Relaxed surfaces of KSmS2 (R-3m)

Miller indices refer to the conventional cell with roughly a = 4.1 Å, c = 21.8 Å. A slab's termination, or an adsorbate's site, needn't be the most stable one. Unless it was free, the lattice is the bulk crystal's, which may come from another functional.

A (10-14) slab (5 K, 10 S and 5 Sm atoms), relaxed in r2SCAN+rVV10:
20
Lattice="4.11 0 0 0 8.6892 0 0 0 27.817" pbc="T T F"
K 2.055 2.836 7.787
S 0 5.309 7.794
S 0 0.363 8.104
Sm 2.055 7.093 8.143
S 2.055 7.236 10.826
Sm 0 0.508 10.9
K 0 4.786 10.93
S 2.055 2.393 11.077
S 0 0.487 13.726
Sm 2.055 2.401 13.908
K 2.055 6.745 13.908
S 0 4.314 14.09
S 2.055 2.408 16.74
K 0 0.015 16.887
Sm 0 4.294 16.917
S 2.055 6.255 16.991
S 0 4.438 19.713
Sm 2.055 6.398 19.674
K 2.055 1.965 20.03
S 0 8.182 20.023

A (10-17) slab (14 K, 28 S and 14 Sm atoms), relaxed in r2SCAN+rVV10:
56
Lattice="8.22 0 0 -2.055 11.0433 0 0 0 31.9819" pbc="T T F"
K 6.164 10.663 7.759
S -0.027 8.62 8.625
S 4.137 8.618 8.626
Sm 2.053 6.816 9.169
Sm 6.168 6.772 9.234
S 0.015 4.954 9.317
S 4.095 4.977 9.331
K 2.091 2.725 10.096
K 6.127 2.723 10.091
S -0.001 0.419 10.842
S 4.111 0.415 10.931
Sm 0.016 9.589 11.24
Sm 4.094 9.586 11.241
S 2.053 7.677 11.717
S 6.167 7.684 11.759
K 0.006 5.35 12.505
K 4.104 5.355 12.507
S 2.054 3.071 13.282
S 6.166 3.074 13.277
Sm -0.001 1.185 13.613
Sm 4.111 1.175 13.625
S -0.01 10.333 13.967
S 4.12 10.331 13.971
K 2.053 8.051 14.845
K 6.167 8.052 14.856
S 4.108 5.743 15.644
S 0.002 5.747 15.664
Sm 2.057 3.845 15.994
Sm 6.163 3.849 15.988
S -0.002 1.947 16.318
S 4.112 1.951 16.338
K -0.002 10.685 17.126
K 4.112 10.687 17.137
S 2.045 8.406 18.011
S 6.175 8.405 18.015
Sm 0.001 6.509 18.368
Sm 4.109 6.52 18.357
S 2.054 4.621 18.705
S 6.166 4.623 18.699
K -0.006 2.345 19.477
K 4.116 2.34 19.475
S 2.053 0.01 20.223
S 6.167 0.018 20.265
Sm 6.149 9.149 20.742
Sm 2.071 9.152 20.74
S 0.001 7.276 21.14
S 4.108 7.279 21.051
K 2.093 4.971 21.891
K 6.129 4.97 21.886
Sm 2.052 0.922 22.747
S -0.015 2.74 22.665
S 4.125 2.717 22.651
Sm 6.167 0.878 22.813
S 2.028 10.119 23.356
S 6.192 10.118 23.357
K 0.001 8.074 24.223

A (0001) slab (4 K, 8 S and 4 Sm atoms), relaxed in r2SCAN+rVV10:
16
Lattice="4.11 0 0 0 7.1187 0 0 0 30.1174" pbc="T T F"
K 0 0.03 8.094
S 0 2.355 9.919
S 2.055 5.947 9.868
Sm 2.055 1.204 11.441
Sm 0 4.718 11.382
S 2.055 3.58 12.924
S 0 7.091 12.936
K 0 2.371 15.059
K 2.055 5.934 15.058
S 2.055 1.214 17.182
S 0 4.725 17.194
Sm 2.055 3.587 18.736
Sm 0 7.101 18.676
S 0 2.358 20.249
S 2.055 5.95 20.198
K 2.055 1.157 22.023

A (10-14) slab (7 K, 14 S and 7 Sm atoms), relaxed in r2SCAN+rVV10 with the first 10 atoms held:
28
Lattice="4.11 0 0 0 8.6892 0 0 0 33.7801" pbc="T T F"
Sm 2.055 2.401 13.908
K 2.055 6.745 13.908
S 0 4.319 14.074
S 2.055 2.426 16.725
K 0 0 16.89
Sm 0 4.345 16.89
S 2.055 6.263 17.055
S 0 4.37 19.706
K 2.055 1.944 19.872
Sm 2.055 6.289 19.872
K 2.055 2.836 7.785
S 0 5.309 7.792
S 0 0.362 8.103
Sm 2.055 7.091 8.142
S 2.055 7.234 10.826
Sm 0 0.506 10.9
K 0 4.785 10.925
S 2.055 2.391 11.074
S 0 0.487 13.729
S 0 8.202 20.051
S 2.055 6.298 22.706
K 0 3.905 22.855
Sm 0 8.183 22.88
S 2.055 1.455 22.954
Sm 2.055 1.598 25.638
S 0 8.327 25.677
S 0 3.38 25.988
K 2.055 5.853 25.995
